Relaxed structures from a DFT study of (benzene)(1,3-cyclohexadiene)ruthenium adsorbed on dried amorphous SiO2, with strained, exposed Si and 1.4 free OH per nm²

They can include metastable forms and reference structures, such as a clean host or a free molecule. Learned potentials proposed many of the starting structures, and made any amorphous part.

A slab (C12H22O58RuSi29), relaxed in r2SCAN+rVV10 with the first 34 atoms held:
122
Lattice="12.0481 0 0 -0.1842 12.0409 0 0 0 31" pbc="T T F"
H 6.495 8.504 5
H 1.397 2.37 5.221
H 5.891 4.253 5.189
H 11.44 11.547 5.236
O 0.269 11.591 5.618
O 0.771 2.226 5.933
O 8.161 3.645 6.092
H 10.633 4.226 6.212
Si 6.606 3.958 6.436
Si 6.571 8.685 6.449
Si 0.771 0.764 6.654
O 7.192 10.182 6.744
H 2.94 4.14 6.884
Si 9.444 3.98 7.027
O 5.941 2.668 7.147
O 7.549 7.546 7.092
O 5.076 8.57 7.086
O 2.237 0.405 7.21
O 6.488 5.182 7.481
O 9.145 0.083 7.704
O 11.695 0.874 7.784
O 9.067 5.368 7.81
O 3.884 10.753 7.875
O 9.703 2.679 7.951
Si 7.654 6.183 7.968
Si 7.948 10.878 8
Si 3.326 0.06 8.346
Si 10.2 1.178 8.301
Si 4.285 9.267 8.312
O 8.806 9.659 8.647
O 2.967 8.441 8.835
O 6.863 11.426 9.101
O 5.329 9.28 9.562
O 2.308 11.819 9.685
Si 2.995 4.276 8.364
O 3.088 5.871 8.528
Si 5.36 2.493 8.631
O 4.489 1.136 8.656
O 4.353 3.684 9.019
O 1.762 3.622 9.22
O 7.36 6.431 9.538
O 6.673 2.618 9.558
Si 2.879 7.034 9.598
O 10.403 1.039 9.884
Si 9.175 9.518 10.239
O 1.425 6.785 10.271
O 10.671 10.039 10.517
O 9.198 3.191 10.708
O 4.112 7.119 10.663
Si 7.119 11.61 10.693
Si 7.713 2.538 10.772
Si 1.357 3.278 10.766
O 9.026 7.995 10.767
O 11.812 3.069 10.885
O 8.061 0.967 10.972
Si 10.464 2.18 11.037
Si 7.734 7.043 10.979
Si 5.046 8.43 10.954
O 8.076 10.375 11.073
Si 2.037 0.271 11.164
O 2.109 1.911 11.256
O 6.462 7.905 11.54
O 0.331 11.863 11.453
O 1.734 4.594 11.693
Si 1.187 6.14 11.738
O 5.845 11.775 11.69
Si 11.343 10.673 11.862
O 4.29 9.357 12.03
O 6.991 3.135 12.066
O 8.052 5.913 12.09
O 11.691 6.129 12.267
O 2.827 11.622 12.271
O 10.39 1.477 12.467
O 0.258 9.487 12.46
O 1.926 7.237 12.712
O 10.152 11.128 12.842
Si 3.606 10.42 13.041
Si 6.295 0.028 13.313
Si 1.188 8.545 13.379
Si 9.441 0.459 13.477
O 7.698 11.689 13.536
Si 7.362 2.743 13.597
Si 8.18 5.74 13.701
O 6.152 1.594 13.867
Si 11.357 6.343 13.859
H 6.879 7.526 13.943
O 2.447 9.527 13.873
O 4.843 11.139 13.902
O 8.685 1.958 14.002
O 9.76 6.073 14.09
O 7.634 4.269 14.224
O 0.031 7.765 14.33
H -0.038 4.303 14.404
H 11.954 1.504 14.48
O 7.272 6.834 14.482
O 0.1 5.197 14.731
H 10.941 10.245 15.004
C 10.293 0.161 15.188
C 11.588 0.883 15.291
H 9.269 10.228 15.507
C 10.221 10.739 15.655
H 9.886 4.348 15.784
H 9.491 0.648 15.907
C 0.348 0.56 16.412
H 1.318 1.026 16.549
H 7.99 3.001 16.61
C 9.982 3.791 16.704
Ru 10.633 1.635 17.012
H 0.042 4.211 16.953
C 10.68 10.671 17.103
C 8.903 3.039 17.189
H 11.247 9.749 17.286
C 11.23 3.704 17.369
C 11.555 11.861 17.436
H 9.824 10.645 17.785
C 9.009 2.277 18.394
H 0.008 11.821 18.4
C 11.343 2.958 18.577
H 8.17 1.688 18.738
C 10.22 2.27 19.106
H 0.256 2.877 19.069
H 10.323 1.671 20.002

A slab (C12H22O58RuSi29), relaxed in r2SCAN+rVV10 with the first 34 atoms held:
122
Lattice="12.0481 0 0 -0.1842 12.0409 0 0 0 31" pbc="T T F"
H 6.495 8.504 5
H 1.397 2.37 5.221
H 5.891 4.253 5.189
H 11.44 11.547 5.236
O 0.269 11.591 5.618
O 0.771 2.226 5.933
O 8.161 3.645 6.092
H 10.633 4.226 6.212
Si 6.606 3.958 6.436
Si 6.571 8.685 6.449
Si 0.771 0.764 6.654
O 7.192 10.182 6.744
H 2.94 4.14 6.884
Si 9.444 3.98 7.027
O 5.941 2.668 7.147
O 7.549 7.546 7.092
O 5.076 8.57 7.086
O 2.237 0.405 7.21
O 6.488 5.182 7.481
O 9.145 0.083 7.704
O 11.695 0.874 7.784
O 9.067 5.368 7.81
O 3.884 10.753 7.875
O 9.703 2.679 7.951
Si 7.654 6.183 7.968
Si 7.948 10.878 8
Si 3.326 0.06 8.346
Si 10.2 1.178 8.301
Si 4.285 9.267 8.312
O 8.806 9.659 8.647
O 2.967 8.441 8.835
O 6.863 11.426 9.101
O 5.329 9.28 9.562
O 2.308 11.819 9.685
Si 2.971 4.281 8.363
O 3.047 5.875 8.54
Si 5.346 2.506 8.63
O 4.486 1.142 8.658
O 4.332 3.692 9.011
O 1.741 3.618 9.218
O 7.386 6.42 9.548
O 6.643 2.666 9.575
Si 2.862 7.042 9.612
O 10.427 1.054 9.879
Si 9.163 9.527 10.249
O 1.418 6.803 10.314
O 10.643 10.074 10.572
O 9.193 3.223 10.662
O 4.104 7.123 10.667
Si 7.121 11.63 10.685
Si 7.714 2.556 10.758
Si 1.362 3.288 10.775
O 9.026 8.005 10.777
O 8.07 0.986 10.902
O 11.814 3.087 10.916
Si 10.452 2.215 11.005
Si 7.745 7.035 10.998
Si 5.052 8.426 10.952
O 8.064 10.388 11.081
Si 2.044 0.279 11.162
O 2.112 1.916 11.252
O 6.458 7.887 11.528
O 0.332 11.881 11.469
O 1.779 4.598 11.688
O 5.844 11.824 11.675
Si 1.221 6.139 11.784
Si 11.354 10.687 11.904
O 4.306 9.369 12.026
O 7.038 3.108 12.094
O 8.076 5.921 12.124
O 2.837 11.633 12.268
O 10.308 1.493 12.419
O 11.754 6.09 12.374
O 0.293 9.503 12.455
O 1.966 7.252 12.74
Si 3.63 10.437 13.034
O 10.21 11.158 12.952
Si 6.304 0.064 13.293
Si 1.22 8.565 13.387
Si 9.472 0.499 13.504
H 0.276 0.916 13.503
O 7.724 11.735 13.466
Si 7.391 2.748 13.637
Si 8.245 5.748 13.739
O 6.17 1.606 13.897
O 2.476 9.553 13.881
O 4.87 11.16 13.89
Si 11.411 6.353 13.96
O 8.7 1.947 14.087
O 9.81 6.08 14.13
O 7.652 4.281 14.225
H 6.502 7.001 14.333
O 0.065 7.82 14.348
H 10.768 2.735 14.373
O 7.433 6.905 14.541
C 0.247 1.166 14.552
H 8.693 10.127 14.83
O 0.154 5.333 14.948
C 11.433 2.202 15.038
H 11.881 4.428 15.007
H 1.223 11.557 15.241
C 0.922 0.438 15.554
H 10.909 9.322 15.607
C 9.147 10.564 15.708
Ru 10.802 0.322 15.879
H 7.561 12.022 16.007
C 10.392 10.101 16.152
C 11.414 2.341 16.447
C 8.493 11.63 16.387
H 2.535 1.485 16.467
C 1.538 1.125 16.75
H 10.629 2.97 16.861
H 1.169 3.24 17.144
C 0.652 2.278 17.242
C 10.973 10.668 17.319
C 9.272 0.17 17.516
H 1.699 0.393 17.546
H -0.104 10.326 17.651
H 8.796 1.006 18.011
C 10.319 11.698 18.014
H 0.422 2.166 18.304
H 10.972 0.115 18.874

A slab (C12H22O58RuSi29), relaxed in r2SCAN+rVV10 with the first 34 atoms held:
122
Lattice="12.0481 0 0 -0.1842 12.0409 0 0 0 31" pbc="T T F"
H 6.495 8.504 5
H 1.397 2.37 5.221
H 5.891 4.253 5.189
H 11.44 11.547 5.236
O 0.269 11.591 5.618
O 0.771 2.226 5.933
O 8.161 3.645 6.092
H 10.633 4.226 6.212
Si 6.606 3.958 6.436
Si 6.571 8.685 6.449
Si 0.771 0.764 6.654
O 7.192 10.182 6.744
H 2.94 4.14 6.884
Si 9.444 3.98 7.027
O 5.941 2.668 7.147
O 7.549 7.546 7.092
O 5.076 8.57 7.086
O 2.237 0.405 7.21
O 6.488 5.182 7.481
O 9.145 0.083 7.704
O 11.695 0.874 7.784
O 9.067 5.368 7.81
O 3.884 10.753 7.875
O 9.703 2.679 7.951
Si 7.654 6.183 7.968
Si 7.948 10.878 8
Si 3.326 0.06 8.346
Si 10.2 1.178 8.301
Si 4.285 9.267 8.312
O 8.806 9.659 8.647
O 2.967 8.441 8.835
O 6.863 11.426 9.101
O 5.329 9.28 9.562
O 2.308 11.819 9.685
Si 2.993 4.294 8.355
O 3.078 5.886 8.527
O 4.484 1.14 8.649
Si 5.345 2.498 8.632
O 4.351 3.698 9.009
O 1.759 3.635 9.197
O 6.616 2.596 9.625
O 7.392 6.401 9.554
Si 2.862 7.041 9.607
O 10.442 1.067 9.871
O 1.406 6.795 10.279
Si 9.116 9.521 10.27
O 9.172 3.231 10.559
O 4.097 7.123 10.669
O 10.539 10.153 10.691
Si 7.067 11.612 10.686
Si 7.732 2.514 10.764
Si 1.38 3.318 10.755
O 9.016 7.993 10.782
O 8.11 0.93 10.938
Si 10.47 2.29 10.924
O 11.819 3.155 10.852
Si 7.739 7.008 11.013
Si 5.047 8.422 10.959
O 7.967 10.338 11.084
Si 2.025 0.292 11.16
O 2.101 1.929 11.214
O 6.456 7.874 11.525
O 0.303 11.916 11.473
O 5.781 11.894 11.639
O 1.794 4.623 11.665
Si 1.207 6.157 11.764
O 4.306 9.382 12.019
Si 11.332 10.757 11.979
O 7.167 3.022 12.162
O 8.08 5.905 12.15
O 2.816 11.628 12.249
O 10.26 1.587 12.342
O 11.746 6.074 12.357
O 0.223 9.565 12.543
O 1.928 7.304 12.69
Si 3.591 10.43 13.03
O 10.217 11.308 13.088
Si 9.305 0.517 13.176
Si 6.244 0.061 13.274
O 7.673 11.688 13.343
Si 1.179 8.577 13.412
H 3.127 2.669 13.602
H 0.486 2.691 13.747
Si 7.486 2.664 13.716
Si 8.267 5.683 13.767
O 6.224 1.575 13.945
O 2.452 9.552 13.872
O 4.839 11.161 13.87
Si 11.428 6.321 13.96
O 9.821 6.077 14.123
H 0.515 0.232 14.242
O 8.778 1.76 14.166
H 2.444 4.101 14.344
O 7.812 4.17 14.275
O 0.046 7.799 14.344
H 7.29 7.584 14.432
C 1.2 2.343 14.496
C 2.563 3.024 14.474
O 7.268 6.641 14.605
C 1.157 0.934 14.761
O 0.202 5.327 14.921
H 0.114 4.363 14.975
H 4.362 2.437 15.549
C 3.323 2.716 15.764
C 1.981 0.527 15.851
H 10.006 3.4 15.935
H 1.802 11.544 16.207
H 9.614 0.99 16.363
H 3.364 3.604 16.402
C 2.636 1.607 16.525
Ru 0.497 1.893 16.532
C 10.569 2.898 16.714
C 10.352 1.523 16.948
H 11.674 4.681 17.311
H 3.089 1.36 17.484
C 11.514 3.628 17.496
C 11.147 0.842 17.898
H 10.844 11.816 18.043
C 0.221 2.955 18.472
C 0.057 1.557 18.66
H 0.976 3.489 19.034
H 0.688 1.031 19.365

A slab (C12H22O58RuSi29), relaxed in r2SCAN+rVV10 with the first 34 atoms held:
122
Lattice="12.0481 0 0 -0.1842 12.0409 0 0 0 31" pbc="T T F"
H 6.495 8.504 5
H 1.397 2.37 5.221
H 5.891 4.253 5.189
H 11.44 11.547 5.236
O 0.269 11.591 5.618
O 0.771 2.226 5.933
O 8.161 3.645 6.092
H 10.633 4.226 6.212
Si 6.606 3.958 6.436
Si 6.571 8.685 6.449
Si 0.771 0.764 6.654
O 7.192 10.182 6.744
H 2.94 4.14 6.884
Si 9.444 3.98 7.027
O 5.941 2.668 7.147
O 7.549 7.546 7.092
O 5.076 8.57 7.086
O 2.237 0.405 7.21
O 6.488 5.182 7.481
O 9.145 0.083 7.704
O 11.695 0.874 7.784
O 9.067 5.368 7.81
O 3.884 10.753 7.875
O 9.703 2.679 7.951
Si 7.654 6.183 7.968
Si 7.948 10.878 8
Si 3.326 0.06 8.346
Si 10.2 1.178 8.301
Si 4.285 9.267 8.312
O 8.806 9.659 8.647
O 2.967 8.441 8.835
O 6.863 11.426 9.101
O 5.329 9.28 9.562
O 2.308 11.819 9.685
Si 2.967 4.278 8.365
O 3.04 5.872 8.544
Si 5.348 2.507 8.632
O 4.487 1.142 8.658
O 4.328 3.69 9.01
O 1.736 3.617 9.223
O 7.376 6.428 9.543
O 6.642 2.676 9.578
Si 2.863 7.043 9.612
O 10.425 1.049 9.879
Si 9.165 9.531 10.248
O 1.417 6.816 10.318
O 10.646 10.075 10.565
O 9.197 3.215 10.674
O 4.106 7.122 10.666
Si 7.12 11.631 10.686
Si 7.713 2.558 10.764
Si 1.354 3.284 10.778
O 9.026 8.007 10.774
O 8.067 0.988 10.896
O 11.81 3.071 10.928
Si 10.447 2.195 11.021
Si 7.747 7.037 10.99
Si 5.053 8.426 10.951
O 8.063 10.387 11.08
Si 2.045 0.278 11.162
O 2.114 1.916 11.257
O 6.459 7.887 11.539
O 0.337 11.879 11.473
O 1.76 4.601 11.691
O 5.841 11.823 11.674
Si 1.208 6.143 11.779
Si 11.356 10.682 11.901
O 4.306 9.364 12.027
O 7.039 3.11 12.1
O 8.077 5.916 12.106
O 2.838 11.633 12.27
O 10.314 1.464 12.43
O 11.739 6.112 12.366
O 0.307 9.49 12.428
O 1.965 7.233 12.756
Si 3.635 10.438 13.032
O 10.224 11.139 12.959
Si 6.307 0.067 13.293
Si 1.22 8.565 13.379
Si 9.472 0.481 13.539
H 0.414 0.954 13.521
O 7.724 11.735 13.45
Si 7.404 2.75 13.643
Si 8.222 5.755 13.725
O 6.178 1.606 13.899
Si 11.376 6.371 13.948
O 2.475 9.553 13.878
O 4.87 11.159 13.888
H 6.658 7.313 13.961
O 8.714 1.954 14.09
O 9.786 6.099 14.126
O 7.661 4.286 14.228
H 11.046 2.833 14.303
O 0.068 7.824 14.348
O 7.354 6.902 14.48
C 0.275 1.103 14.581
H 8.814 10.181 14.73
O 0.006 5.255 14.928
C 11.505 2.178 15.024
H 0.922 5.409 15.167
H 1.24 11.41 15.161
C 0.832 0.209 15.502
C 9.129 10.559 15.69
H 10.946 9.458 15.775
H 7.786 0.101 15.894
Ru 10.642 0.219 15.921
C 10.298 10.116 16.346
C 8.442 11.635 16.346
C 11.263 2.364 16.388
H 10.623 3.171 16.716
C 0.628 0.423 16.895
C 11.874 1.489 17.328
C 9.219 0.015 17.557
H 0.863 11.772 17.614
C 10.318 9.918 17.845
H 8.856 0.95 17.976
H 9.858 8.949 18.073
H 11.351 9.849 18.193
H 11.674 1.614 18.384
C 9.578 11.059 18.556
H 8.743 10.674 19.155
H 10.239 11.571 19.259
